Relaxed structures from a DFT study of these cases:
- an N dangling bond (backed by two Si) with O in place of the N near the interface of nitrided SiO2 on Si0.75Ge0.25(110) strained to Si
- an N dangling bond (backed by two Si) near the interface of nitrided SiO2 on Si0.75Ge0.25(110) strained to Si

They can include metastable forms and reference structures, such as a clean host or a free molecule. Learned potentials proposed many of the starting structures, and made any amorphous part.

A periodic cell (Ge24H3N7O69Si131, charge -2), relaxed in r2SCAN:
234
Lattice="10.8886 0 0 0 11.5491 0 -0.7137 -0.4219 31.6983" pbc="T T T"
Si 1.345 7.799 0.514
Si 2.519 5.658 0.689
Si 7.778 1.787 0.869
Si 7.976 5.538 0.924
Si 6.706 7.519 0.892
Si 2.83 9.561 0.861
Si 1.28 11.382 0.942
Si 6.55 11.36 0.925
Si 7.981 9.484 1.002
Si 2.383 1.929 1.076
Si 6.536 3.717 1.14
Si 1.062 3.872 1.091
Ge 10.812 7.632 2.61
Si 9.327 1.795 2.717
Si 3.792 5.743 2.737
Si 9.332 5.723 2.825
Ge 5.318 7.564 2.845
Si 10.751 11.448 2.849
Si 3.805 1.762 2.939
Si 10.598 3.774 2.942
Si 3.961 9.523 2.872
Si 9.374 9.547 2.862
Si 5.236 11.443 2.868
Ge 5.116 3.765 2.988
Si 7.964 1.827 4.68
Si 2.516 5.697 4.728
Si 1.136 7.574 4.737
Si 1.153 3.782 4.797
Si 6.639 3.778 4.832
Si 8.002 5.709 4.783
Si 6.614 7.575 4.843
Ge 2.531 9.504 4.793
Ge 7.995 9.524 4.82
Si 1.107 11.426 4.83
Si 6.603 11.48 4.776
Ge 2.477 1.803 4.884
Ge 9.3 1.803 6.687
Si 3.905 5.677 6.655
Si 9.335 5.72 6.712
Si 5.251 7.598 6.745
Si 10.701 7.617 6.692
Ge 3.933 1.83 6.827
Si 5.298 3.784 6.757
Ge 10.71 3.782 6.767
Si 3.909 9.519 6.764
Si 9.329 9.507 6.803
Si 5.296 11.416 6.754
Si 10.673 11.406 6.754
Ge 2.535 5.684 8.645
Si 1.147 7.639 8.648
Ge 1.162 -0.108 8.705
Si 7.959 1.803 8.685
Si 1.17 3.73 8.731
Si 6.611 3.728 8.69
Ge 7.966 5.689 8.678
Si 6.575 7.636 8.7
Si 2.56 9.505 8.683
Si 7.984 9.517 8.72
Si 6.619 11.424 8.699
Si 2.539 1.837 8.764
Si 9.318 1.797 10.62
Si -0.176 3.691 10.647
Ge 5.237 3.742 10.641
Si 3.898 5.709 10.611
Si -0.154 7.638 10.63
Si 5.248 7.607 10.644
Si 3.857 9.485 10.639
Si 9.336 9.519 10.643
Si -0.208 -0.115 10.662
Ge 5.243 -0.121 10.669
Si 3.847 1.809 10.7
Ge 9.385 5.678 10.669
Si 7.953 1.795 12.542
Ge 2.503 5.682 12.537
Si 1.177 -0.127 12.58
Si 1.161 3.694 12.579
Si 6.602 3.695 12.592
Ge 7.945 5.669 12.637
Si 1.128 7.636 12.601
Si 6.555 7.604 12.593
Si 2.544 9.512 12.602
Ge 7.974 9.514 12.64
Si 6.586 -0.088 12.666
Si 2.536 1.782 12.656
Ge 9.296 1.802 14.51
Si -0.224 3.743 14.464
Si 5.242 3.66 14.489
Ge 3.939 5.654 14.504
Si -0.217 7.604 14.536
Si 5.267 7.648 14.54
Si 3.898 9.555 14.542
Ge -0.167 -0.16 14.556
Si 3.878 1.755 14.622
Si 9.35 5.67 14.563
Si 9.305 9.495 14.637
Si 5.306 -0.131 14.661
Si 1.117 3.718 16.354
Si 6.547 3.682 16.41
Si 2.499 5.593 16.388
Ge 1.276 7.617 16.419
Si 6.668 7.657 16.442
Si 2.431 1.806 16.518
Ge 7.936 1.771 16.544
Ge 7.917 5.638 16.505
Si 2.587 9.592 16.481
Si 1.106 -0.139 16.573
Si 6.582 -0.215 16.695
Si 8.075 9.512 16.651
Si 3.919 5.641 18.196
Si 5.223 7.563 18.23
Si 5.214 3.716 18.306
Si -0.152 3.768 18.296
Si 9.439 5.697 18.322
Si 3.749 1.778 18.448
Si -0.004 7.503 18.381
Si -0.245 -0.079 18.54
Si 9.349 1.867 18.457
Si 3.803 9.384 18.472
Si 5.09 -0.111 18.562
Si 9.477 9.379 18.608
O 0.966 3.97 19.522
O 6.329 4.008 19.535
H 8.505 1.935 19.684
O 3.203 5.844 19.674
O 5.942 7.457 19.713
O 2.769 8.9 19.696
O 0.723 0.201 19.852
O 9.059 5.927 19.945
N 0.654 7.087 20.003
O 8.632 9.032 20.001
O 5.63 0.399 20.104
N 3.161 1.423 20.123
Si 1.859 8.062 20.763
Si 1.667 1.038 20.851
Si 10.287 6.333 20.965
Si 4.617 1.287 21.054
Si 1.055 3.901 21.142
Si 6.002 4.038 21.126
Si 3.446 5.675 21.264
Si 5.915 7.132 21.286
O 4.968 2.838 21.363
O 0.894 2.329 21.503
Si 8.548 8.45 21.513
N 5.191 5.542 21.565
O 1.111 9.228 21.625
O 2.515 4.41 21.68
N -0.219 4.87 21.819
O 7.423 7.316 21.765
O 7.345 3.575 21.931
N 2.82 7.151 21.938
O 9.837 7.557 21.947
O 2.025 0.109 22.117
O 5.144 8.289 22.136
O 8.3 9.75 22.426
O 4.667 0.651 22.537
O 8.238 0.905 22.542
Si 1.72 10.218 22.737
Si 7.811 2.428 23.005
Si 3.801 8.113 23.02
O 3.08 9.533 23.298
Si 10.018 4.495 23.378
Si 8.043 11.028 23.352
O 9.188 3.089 23.584
Si 5.513 0.764 23.909
O 8.99 5.643 23.872
O 0.666 10.433 23.91
O 6.486 2.11 23.953
O 6.536 11.049 23.962
O 0.488 4.47 24.28
O 4.222 7.542 24.487
O 9.057 10.886 24.594
O 6.753 6.842 24.737
O 4.419 0.69 25.111
Si -0.333 10.645 25.127
Si 8.171 6.171 25.169
Si 5.34 6.973 25.517
Si 0.934 5.211 25.637
O 0.795 6.846 25.582
O 9.055 7.329 25.865
O 0.058 0.433 25.956
O 4.859 5.506 25.952
O 2.406 4.679 26.056
H 7.899 5.063 26.093
O -0.202 9.331 26.072
Si -0.358 7.744 26.351
Si 4.13 -0.071 26.513
O 4.941 10.101 26.493
O -0.228 4.793 26.687
Si 3.834 4.683 26.858
O 5.565 7.744 26.938
O 2.596 11.093 26.913
O 4.594 3.265 27.074
Si -0.432 0.825 27.447
O 8.966 0.19 27.582
Si 5.621 9.2 27.641
O 4.741 0.794 27.725
O -0.442 2.409 27.684
O 7.145 9.717 27.827
O -0.253 7.458 27.939
Si -0.175 3.954 28.052
Si 4.811 2.271 28.344
O 3.596 5.32 28.331
Si 1.9 10.763 28.364
O 0.606 0.166 28.505
O 1.496 9.21 28.587
Si 8.209 10.687 28.553
O 1.286 4.169 28.682
O 9.627 4.566 29.076
O 4.825 9.26 29.072
O 6.178 2.29 29.203
Si 0.711 7.898 29.16
O 9.357 9.752 29.195
O 3.595 2.648 29.326
Si 2.326 5.222 29.348
O 1.774 6.723 29.441
O 2.967 11.084 29.535
O 7.45 0.013 29.675
O 8.586 2.422 29.95
Si 7.258 1.542 30.194
Si 4.004 10.061 30.254
Si 9.139 3.854 30.446
N -0.095 8.051 30.68
Si 9.691 9.375 30.733
Si 3.446 3.106 30.867
N 2.643 4.64 30.924
O 8.101 4.827 31.204
O 3.139 9.083 31.224
O 4.99 10.933 31.186
O -0.495 3.494 31.372
H 5.116 7.129 31.383
O 8.285 8.986 31.402
O -0.533 10.695 31.413
O 2.709 1.85 31.541
O 4.909 3.34 31.471

A periodic cell (Ge24H3N7O69Si131), relaxed in r2SCAN:
234
Lattice="10.8886 0 0 0 11.5491 0 -0.7137 -0.4219 31.6983" pbc="T T T"
Si 1.343 7.788 0.507
Si 2.501 5.646 0.679
Si 7.763 1.782 0.868
Si 7.952 5.529 0.924
Si 6.681 7.508 0.897
Si 2.814 9.556 0.866
Si 1.262 11.376 0.939
Si 6.537 11.359 0.922
Si 7.953 9.471 1.014
Si 2.362 1.922 1.073
Si 6.516 3.707 1.143
Si 1.043 3.864 1.087
Ge 10.791 7.621 2.607
Si 9.311 1.788 2.716
Si 3.768 5.73 2.737
Si 9.312 5.71 2.824
Si 3.781 1.754 2.946
Si 10.582 3.764 2.947
Ge 5.296 7.547 2.854
Si 3.945 9.509 2.888
Si 9.35 9.534 2.882
Si 5.219 11.435 2.875
Si 10.735 11.439 2.859
Ge 5.094 3.754 2.992
Si 7.944 1.814 4.679
Si 2.489 5.685 4.72
Si 1.124 7.579 4.72
Si 1.135 3.768 4.799
Si 6.619 3.762 4.827
Si 7.979 5.693 4.781
Si 6.599 7.566 4.845
Ge 2.512 9.504 4.799
Ge 7.971 9.516 4.834
Si 1.085 11.416 4.843
Si 6.581 11.467 4.787
Ge 2.456 1.793 4.891
Ge 9.275 1.796 6.688
Si 3.881 5.667 6.658
Si 9.316 5.704 6.714
Si 10.676 7.608 6.691
Ge 3.905 1.823 6.833
Si 5.279 3.772 6.754
Ge 10.692 3.768 6.765
Si 5.231 7.592 6.752
Si 3.892 9.516 6.764
Si 9.308 9.503 6.806
Si 5.274 11.417 6.76
Si 10.652 11.405 6.761
Ge 2.519 5.672 8.641
Si 1.135 7.617 8.642
Ge 1.144 -0.112 8.711
Si 7.938 1.806 8.683
Si 1.151 3.721 8.729
Si 6.592 3.725 8.687
Ge 7.95 5.68 8.674
Si 6.561 7.617 8.704
Si 2.534 9.496 8.688
Si 7.956 9.51 8.732
Si 6.605 11.428 8.704
Si 2.515 1.832 8.772
Si 9.299 1.802 10.618
Si -0.193 3.694 10.647
Ge 5.225 3.743 10.643
Si 3.876 5.7 10.603
Si -0.175 7.639 10.62
Si 5.228 7.602 10.642
Si 3.838 9.481 10.649
Si -0.227 -0.112 10.672
Ge 5.22 -0.123 10.678
Si 3.83 1.814 10.707
Ge 9.361 5.674 10.659
Si 9.315 9.518 10.66
Si 7.938 1.8 12.544
Ge 2.482 5.679 12.536
Si 1.161 -0.121 12.581
Si 1.139 3.698 12.58
Si 6.589 3.7 12.592
Ge 7.931 5.671 12.639
Si 1.115 7.638 12.592
Si 6.544 7.606 12.589
Si 2.522 9.52 12.598
Ge 7.959 9.516 12.645
Si 6.577 -0.09 12.662
Si 2.518 1.79 12.661
Ge 9.277 1.806 14.513
Si 5.226 3.672 14.491
Si -0.245 3.751 14.47
Ge 3.921 5.659 14.501
Si -0.225 7.601 14.541
Si 5.252 7.648 14.539
Si 3.89 9.56 14.53
Ge -0.182 -0.147 14.553
Si 3.857 1.768 14.626
Si 9.329 5.675 14.575
Si 9.306 9.496 14.632
Si 5.282 -0.114 14.651
Si 1.097 3.731 16.358
Si 6.528 3.696 16.41
Si 2.49 5.6 16.384
Ge 1.263 7.622 16.418
Si 6.654 7.667 16.432
Si 2.414 1.819 16.521
Ge 7.922 1.79 16.543
Ge 7.902 5.647 16.511
Si 2.574 9.597 16.467
Si 1.096 -0.129 16.567
Si 8.066 9.519 16.643
Si 6.577 -0.196 16.679
Si 3.911 5.646 18.197
Si 5.21 7.571 18.23
Si 5.204 3.724 18.315
Si -0.167 3.78 18.306
Si 9.424 5.706 18.327
Si -0.022 7.513 18.384
Si -0.258 -0.069 18.546
Si 3.736 1.791 18.456
Si 9.336 1.876 18.457
Si 3.79 9.388 18.472
Si 5.067 -0.1 18.564
Si 9.467 9.388 18.615
O 0.954 3.98 19.518
O 6.327 4.014 19.527
H 8.476 1.941 19.673
O 3.183 5.851 19.661
O 5.948 7.464 19.697
O 2.732 8.911 19.663
O 0.722 0.218 19.837
O 9.044 5.94 19.941
N 0.639 7.098 19.993
O 8.61 9.043 19.99
O 5.624 0.412 20.087
N 3.152 1.424 20.119
Si 1.843 8.076 20.761
Si 1.657 1.047 20.856
Si 10.272 6.345 20.968
Si 4.612 1.295 21.055
Si 1.042 3.915 21.144
Si 5.995 4.047 21.124
O 4.953 2.849 21.341
Si 3.434 5.687 21.256
Si 5.907 7.142 21.277
O 0.881 2.34 21.492
N 5.18 5.553 21.545
Si 8.533 8.467 21.513
O 1.101 9.246 21.614
O 2.505 4.421 21.669
N -0.233 4.882 21.814
O 7.415 7.325 21.756
O 7.333 3.578 21.927
N 2.811 7.166 21.921
O 9.828 7.578 21.934
O 2.009 0.118 22.118
O 5.129 8.302 22.11
O 8.283 9.77 22.412
O 4.664 0.656 22.53
O 8.228 0.915 22.549
Si 1.707 10.227 22.742
Si 7.797 2.436 23.013
Si 3.795 8.124 23.012
O 3.071 9.542 23.288
Si 10.004 4.508 23.382
Si 8.031 11.037 23.358
O 9.173 3.104 23.585
Si 5.499 0.768 23.914
O 8.98 5.663 23.866
O 0.655 10.433 23.915
O 6.466 2.119 23.951
O 6.524 11.056 23.965
O 0.478 4.479 24.274
O 4.217 7.546 24.471
O 9.045 10.875 24.596
O 6.741 6.845 24.74
O 4.398 0.687 25.109
Si -0.345 10.639 25.136
Si 8.158 6.171 25.171
Si 5.324 6.972 25.514
Si 0.921 5.206 25.64
O 0.785 6.84 25.593
O 4.833 5.508 25.944
O 9.042 7.323 25.88
O 0.04 0.426 25.967
O 2.386 4.663 26.065
H 7.886 5.05 26.079
O -0.211 9.325 26.08
Si -0.37 7.737 26.359
Si 4.111 -0.074 26.512
O 4.923 10.099 26.494
O -0.247 4.781 26.684
Si 3.818 4.682 26.857
O 5.539 7.739 26.939
O 2.58 11.087 26.924
O 4.587 3.268 27.082
Si -0.45 0.819 27.457
O 8.949 0.18 27.597
Si 5.599 9.194 27.64
O 4.723 0.79 27.725
O -0.463 2.402 27.7
O 7.123 9.707 27.837
O -0.26 7.449 27.949
Si -0.197 3.949 28.051
Si 4.794 2.266 28.342
O 3.577 5.316 28.334
Si 1.882 10.762 28.372
O 0.586 0.159 28.518
O 1.48 9.209 28.615
Si 8.189 10.674 28.558
O 1.259 4.173 28.696
O 9.604 4.563 29.079
O 4.805 9.259 29.079
O 6.155 2.277 29.217
Si 0.7 7.89 29.167
O 9.328 9.732 29.211
O 3.577 2.637 29.33
Si 2.31 5.219 29.347
O 1.766 6.723 29.472
O 2.944 11.083 29.553
O 7.436 -0.004 29.693
O 8.568 2.413 29.962
Si 7.242 1.529 30.187
Si 3.988 10.062 30.255
Si 9.116 3.85 30.442
N -0.109 8.041 30.696
Si 9.671 9.36 30.742
Si 3.433 3.098 30.865
N 2.628 4.63 30.929
O 8.078 4.82 31.213
O 4.972 10.934 31.196
O 3.141 9.089 31.255
O -0.527 3.494 31.386
H 5.072 7.122 31.404
O 8.285 8.96 31.445
O -0.563 10.683 31.432
O 4.893 3.339 31.479
O 2.71 1.844 31.564

A periodic cell (Ge24H3N7O69Si131, charge +2), relaxed in r2SCAN:
234
Lattice="10.8886 0 0 0 11.5491 0 -0.7137 -0.4219 31.6983" pbc="T T T"
Si 1.345 7.79 0.482
Si 2.506 5.643 0.661
Si 7.767 1.78 0.857
Si 7.948 5.532 0.906
Si 6.672 7.51 0.884
Si 2.816 9.556 0.852
Si 1.256 11.374 0.922
Si 6.534 11.366 0.909
Si 7.948 9.47 1
Si 2.353 1.923 1.056
Si 6.517 3.706 1.13
Si 1.038 3.871 1.071
Ge 10.793 7.622 2.586
Si 9.304 1.791 2.705
Si 3.768 5.731 2.722
Si 9.312 5.716 2.805
Ge 5.294 7.545 2.843
Si 10.734 11.437 2.848
Si 3.77 1.76 2.935
Si 10.581 3.761 2.936
Si 3.939 9.515 2.882
Si 9.346 9.537 2.871
Si 5.216 11.435 2.869
Ge 5.094 3.749 2.982
Si 7.944 1.811 4.673
Si 2.492 5.683 4.704
Si 1.118 7.584 4.7
Si 1.128 3.776 4.786
Si 6.613 3.765 4.816
Si 7.979 5.689 4.76
Si 6.596 7.574 4.833
Ge 2.512 9.499 4.791
Ge 7.974 9.515 4.823
Si 1.079 11.421 4.835
Si 6.574 11.473 4.781
Ge 2.452 1.789 4.887
Si 3.874 5.674 6.646
Ge 9.27 1.8 6.681
Si 5.277 3.77 6.745
Si 9.307 5.711 6.699
Si 5.235 7.587 6.743
Si 10.681 7.6 6.677
Ge 3.899 1.829 6.826
Ge 10.691 3.76 6.758
Si 3.886 9.522 6.758
Si 9.304 9.508 6.8
Si 5.273 11.413 6.755
Si 10.655 11.398 6.758
Ge 2.522 5.667 8.632
Si 1.127 7.623 8.636
Ge 1.14 -0.106 8.709
Si 6.599 -0.115 8.701
Si 7.941 1.801 8.681
Si 1.146 3.729 8.722
Si 6.586 3.731 8.677
Ge 7.953 5.674 8.664
Si 6.556 7.625 8.699
Si 2.537 9.488 8.685
Si 7.96 9.504 8.729
Si 2.519 1.826 8.771
Si 9.296 1.807 10.616
Si -0.192 3.689 10.645
Ge 5.231 3.736 10.641
Si 3.872 5.707 10.598
Si -0.172 7.631 10.619
Si 5.235 7.595 10.643
Si -0.223 -0.119 10.675
Ge 5.224 -0.132 10.681
Si 3.826 1.821 10.71
Ge 9.353 5.679 10.654
Si 3.832 9.487 10.651
Si 9.311 9.523 10.663
Si 7.942 1.794 12.548
Ge 2.489 5.67 12.536
Si 1.156 -0.114 12.586
Si 1.134 3.704 12.579
Si 6.584 3.707 12.596
Ge 7.938 5.663 12.642
Si 1.115 7.641 12.593
Si 6.544 7.61 12.594
Si 2.523 9.514 12.605
Ge 7.964 9.509 12.649
Si 6.574 -0.085 12.669
Si 2.519 1.785 12.666
Ge 9.271 1.813 14.521
Si -0.24 3.743 14.477
Si 5.226 3.665 14.499
Ge 3.916 5.664 14.51
Si -0.216 7.591 14.548
Si 5.259 7.64 14.548
Si 3.891 9.562 14.534
Ge -0.179 -0.154 14.562
Si 3.85 1.771 14.633
Si 9.325 5.679 14.585
Si 9.304 9.499 14.641
Si 5.285 -0.118 14.658
Si 1.091 3.73 16.37
Si 6.528 3.7 16.415
Si 2.491 5.589 16.393
Ge 1.263 7.625 16.428
Si 6.654 7.671 16.444
Si 2.419 1.81 16.535
Ge 7.907 5.641 16.523
Si 2.579 9.592 16.47
Si 1.09 -0.127 16.577
Ge 7.93 1.783 16.557
Si 6.572 -0.191 16.687
Si 8.074 9.514 16.655
Si 3.907 5.648 18.211
Si 5.216 7.57 18.247
Si 5.222 3.723 18.329
Si -0.162 3.771 18.326
Si 9.423 5.704 18.343
Si -0.012 7.502 18.402
Si 3.73 1.803 18.476
Si 9.333 1.872 18.477
Si 3.78 9.391 18.483
Si -0.253 -0.077 18.562
Si 5.072 -0.103 18.581
Si 9.466 9.382 18.633
O 0.956 3.983 19.527
O 6.337 4.032 19.53
H 8.465 1.922 19.686
O 3.185 5.832 19.669
O 5.939 7.479 19.711
O 2.728 8.893 19.657
O 0.733 0.219 19.836
O 9.045 5.934 19.948
N 0.64 7.095 20.003
O 8.613 9.027 19.993
O 5.631 0.421 20.085
N 3.158 1.417 20.122
Si 1.843 8.072 20.778
Si 1.661 1.044 20.869
Si 10.27 6.339 20.986
Si 4.62 1.299 21.067
Si 6.004 4.053 21.137
Si 1.042 3.914 21.161
O 4.951 2.858 21.32
Si 3.437 5.682 21.273
Si 5.906 7.147 21.297
O 0.883 2.336 21.49
N 5.183 5.555 21.549
Si 8.533 8.467 21.531
O 1.106 9.252 21.613
O 2.508 4.416 21.678
N -0.236 4.876 21.82
O 7.418 7.321 21.757
O 7.337 3.57 21.93
N 2.815 7.164 21.925
O 9.832 7.58 21.941
O 2.024 0.112 22.118
O 5.127 8.307 22.121
O 8.28 9.776 22.409
O 4.672 0.661 22.534
O 8.23 0.913 22.558
Si 1.706 10.226 22.754
Si 7.801 2.433 23.027
Si 3.795 8.123 23.031
O 3.065 9.537 23.301
Si 10.004 4.505 23.397
Si 8.03 11.037 23.371
O 9.175 3.101 23.593
Si 5.501 0.77 23.928
O 8.982 5.663 23.868
O 0.642 10.445 23.909
O 6.465 2.122 23.957
O 6.521 11.055 23.971
O 0.488 4.477 24.268
O 4.218 7.536 24.479
O 9.04 10.863 24.608
O 6.746 6.85 24.74
O 4.392 0.688 25.111
Si -0.347 10.641 25.143
Si 8.163 6.177 25.177
Si 5.332 6.966 25.521
Si 0.931 5.208 25.634
O 0.795 6.842 25.581
O 4.847 5.498 25.943
O 9.052 7.332 25.873
O 0.037 0.431 25.968
O 2.394 4.664 26.062
H 7.893 5.06 26.089
O -0.193 9.327 26.084
Si -0.358 7.738 26.351
Si 4.106 -0.078 26.513
O 4.904 10.088 26.487
O -0.241 4.786 26.674
Si 3.826 4.676 26.851
O 5.541 7.734 26.946
O 2.573 11.099 26.928
O 4.587 3.259 27.077
Si -0.454 0.826 27.457
O 8.943 0.19 27.599
Si 5.594 9.194 27.633
O 4.732 0.777 27.727
O -0.466 2.409 27.702
O 7.113 9.718 27.827
O -0.243 7.44 27.941
Si -0.199 3.957 28.041
Si 4.795 2.257 28.333
O 3.582 5.312 28.33
Si 1.875 10.772 28.373
O 0.576 0.163 28.524
Si 8.184 10.676 28.547
O 1.483 9.216 28.624
O 1.251 4.184 28.699
O 9.597 4.573 29.065
O 4.805 9.264 29.078
O 6.153 2.277 29.217
Si 0.71 7.889 29.157
O 9.32 9.725 29.201
O 3.576 2.627 29.323
Si 2.313 5.225 29.336
O 1.779 6.731 29.488
O 2.936 11.092 29.56
O 7.441 -0.009 29.701
O 8.57 2.416 29.965
Si 7.246 1.528 30.169
Si 3.988 10.07 30.243
Si 9.107 3.863 30.424
N -0.111 8.038 30.688
Si 9.665 9.354 30.726
Si 3.434 3.095 30.852
N 2.632 4.628 30.922
O 8.065 4.83 31.198
O 4.97 10.944 31.192
O 3.153 9.096 31.26
O -0.541 3.52 31.385
H 5.055 7.116 31.398
O 8.284 8.951 31.444
O -0.572 10.675 31.429
O 4.892 3.336 31.476
O 2.713 1.848 31.567

A periodic cell (Ge24H3N7O69Si131, charge +1, net moment 1 μB), relaxed in r2SCAN:
234
Lattice="10.8886 0 0 0 11.5491 0 -0.7137 -0.4219 31.6983" pbc="T T T"
Si 1.344 7.79 0.495
Si 2.503 5.646 0.671
Si 7.764 1.782 0.863
Si 7.95 5.531 0.916
Si 6.677 7.509 0.891
Si 2.814 9.557 0.859
Si 1.26 11.376 0.93
Si 6.536 11.362 0.916
Si 7.951 9.471 1.007
Si 2.358 1.923 1.065
Si 6.517 3.707 1.137
Si 1.041 3.868 1.08
Ge 10.791 7.621 2.597
Si 9.307 1.788 2.711
Si 3.768 5.73 2.73
Si 9.312 5.713 2.816
Ge 5.295 7.546 2.848
Si 3.776 1.755 2.941
Si 10.581 3.762 2.941
Si 3.942 9.511 2.885
Si 9.348 9.535 2.877
Si 5.217 11.435 2.872
Si 10.733 11.438 2.853
Ge 5.092 3.751 2.986
Si 7.943 1.812 4.675
Si 2.489 5.683 4.712
Si 1.121 7.58 4.71
Si 1.131 3.771 4.792
Si 6.615 3.762 4.821
Si 7.978 5.69 4.771
Si 6.597 7.569 4.838
Ge 2.511 9.501 4.794
Ge 7.971 9.514 4.828
Si 1.082 11.417 4.838
Si 6.577 11.468 4.784
Ge 2.453 1.79 4.889
Ge 9.271 1.797 6.684
Si 5.277 3.769 6.749
Si 3.876 5.669 6.652
Si 9.31 5.706 6.707
Si 5.231 7.588 6.747
Si 10.677 7.602 6.684
Ge 3.901 1.824 6.83
Ge 10.69 3.763 6.761
Si 3.887 9.517 6.76
Si 9.304 9.504 6.803
Si 5.272 11.413 6.756
Si 10.652 11.4 6.758
Ge 2.519 5.667 8.636
Si 1.129 7.618 8.639
Ge 1.14 -0.111 8.709
Si 7.938 1.801 8.681
Si 1.147 3.724 8.725
Si 6.588 3.727 8.681
Ge 7.95 5.675 8.668
Si 6.557 7.619 8.701
Si 2.534 9.49 8.686
Si 7.957 9.505 8.73
Si 6.6 11.43 8.702
Si 2.516 1.827 8.771
Si 9.296 1.803 10.617
Si -0.194 3.689 10.646
Ge 5.227 3.737 10.642
Si 3.872 5.702 10.6
Si -0.175 7.633 10.619
Si 5.23 7.597 10.642
Si 3.833 9.483 10.65
Si -0.226 -0.118 10.673
Ge 5.221 -0.129 10.679
Si 3.826 1.816 10.709
Ge 9.355 5.675 10.657
Si 9.311 9.52 10.661
Si 7.939 1.795 12.546
Ge 2.484 5.673 12.536
Si 1.157 -0.118 12.583
Si 1.134 3.7 12.579
Si 6.585 3.702 12.594
Ge 7.934 5.666 12.641
Si 1.114 7.638 12.593
Si 6.542 7.607 12.591
Si 2.521 9.515 12.602
Ge 7.96 9.511 12.647
Si 6.574 -0.088 12.666
Si 2.517 1.786 12.664
Ge 9.272 1.809 14.518
Si -0.244 3.746 14.474
Si 5.225 3.668 14.496
Ge 3.917 5.661 14.506
Si -0.221 7.595 14.545
Si 5.255 7.643 14.543
Si 3.889 9.561 14.532
Ge -0.181 -0.151 14.558
Si 3.852 1.769 14.63
Si 9.326 5.676 14.581
Si 9.304 9.497 14.636
Si 5.283 -0.117 14.655
Si 1.093 3.73 16.364
Si 6.527 3.698 16.413
Si 2.489 5.595 16.389
Ge 1.262 7.624 16.423
Si 6.653 7.669 16.438
Si 2.416 1.815 16.528
Ge 7.904 5.644 16.518
Si 2.576 9.595 16.469
Si 1.092 -0.128 16.572
Ge 7.925 1.787 16.551
Si 8.07 9.517 16.649
Si 6.574 -0.194 16.683
Si 3.909 5.648 18.204
Si 5.213 7.571 18.238
Si 5.212 3.724 18.322
Si -0.165 3.777 18.316
Si 9.424 5.706 18.335
Si -0.017 7.508 18.394
Si 3.733 1.797 18.466
Si 9.334 1.874 18.468
Si 3.785 9.39 18.478
Si -0.256 -0.072 18.554
Si 5.069 -0.1 18.573
Si 9.467 9.386 18.625
O 0.955 3.982 19.523
O 6.332 4.023 19.528
H 8.471 1.933 19.68
O 3.184 5.843 19.665
O 5.945 7.472 19.703
O 2.73 8.903 19.66
O 0.728 0.22 19.836
O 9.045 5.938 19.945
N 0.64 7.098 19.998
O 8.612 9.037 19.992
O 5.627 0.418 20.086
N 3.156 1.422 20.12
Si 1.843 8.075 20.77
Si 1.66 1.047 20.862
Si 10.271 6.343 20.977
Si 4.616 1.298 21.061
Si 6 4.051 21.13
Si 1.043 3.915 21.153
O 4.953 2.855 21.331
Si 3.436 5.686 21.265
Si 5.907 7.146 21.287
O 0.883 2.339 21.491
N 5.182 5.555 21.546
Si 8.533 8.469 21.523
O 1.104 9.25 21.615
O 2.507 4.419 21.673
N -0.233 4.88 21.817
O 7.417 7.324 21.756
O 7.335 3.576 21.928
N 2.813 7.166 21.923
O 9.83 7.581 21.938
O 2.018 0.116 22.117
O 5.128 8.306 22.114
O 8.281 9.775 22.411
O 4.668 0.66 22.532
O 8.23 0.916 22.554
Si 1.707 10.228 22.748
Si 7.8 2.436 23.02
Si 3.796 8.125 23.021
O 3.069 9.541 23.294
Si 10.005 4.508 23.39
Si 8.032 11.039 23.365
O 9.175 3.104 23.589
Si 5.501 0.771 23.921
O 8.982 5.665 23.868
O 0.649 10.442 23.912
O 6.467 2.122 23.954
O 6.523 11.057 23.968
O 0.484 4.479 24.271
O 4.219 7.542 24.474
O 9.044 10.87 24.602
O 6.745 6.849 24.74
O 4.396 0.689 25.11
Si -0.345 10.642 25.14
Si 8.161 6.176 25.175
Si 5.33 6.971 25.518
Si 0.927 5.208 25.638
O 0.791 6.842 25.587
O 4.84 5.505 25.944
O 9.048 7.33 25.876
O 0.039 0.431 25.968
O 2.391 4.665 26.064
H 7.891 5.057 26.085
O -0.2 9.327 26.081
Si -0.362 7.739 26.355
Si 4.109 -0.074 26.513
O 4.914 10.095 26.491
O -0.244 4.785 26.679
Si 3.823 4.68 26.855
O 5.54 7.738 26.943
O 2.577 11.095 26.927
O 4.588 3.265 27.08
Si -0.451 0.824 27.457
O 8.947 0.186 27.599
Si 5.597 9.196 27.637
O 4.728 0.785 27.727
O -0.464 2.407 27.702
O 7.118 9.715 27.831
O -0.25 7.446 27.945
Si -0.197 3.955 28.047
Si 4.795 2.263 28.338
O 3.581 5.315 28.333
Si 1.879 10.768 28.373
O 0.582 0.163 28.522
O 1.483 9.214 28.619
Si 8.187 10.676 28.553
O 1.256 4.18 28.698
O 9.601 4.569 29.073
O 4.806 9.263 29.079
O 6.155 2.278 29.217
Si 0.706 7.891 29.163
O 9.324 9.729 29.206
O 3.577 2.634 29.328
Si 2.312 5.223 29.343
O 1.774 6.729 29.48
O 2.941 11.089 29.557
O 7.439 -0.006 29.697
O 8.57 2.416 29.963
Si 7.245 1.53 30.179
Si 3.988 10.067 30.25
Si 9.113 3.857 30.434
N -0.109 8.041 30.693
Si 9.669 9.358 30.735
Si 3.434 3.098 30.86
N 2.629 4.63 30.927
O 8.073 4.825 31.207
O 4.971 10.939 31.195
O 3.147 9.093 31.258
O -0.532 3.507 31.385
H 5.064 7.119 31.401
O 8.286 8.956 31.445
O -0.567 10.681 31.431
O 4.894 3.341 31.477
O 2.715 1.847 31.568
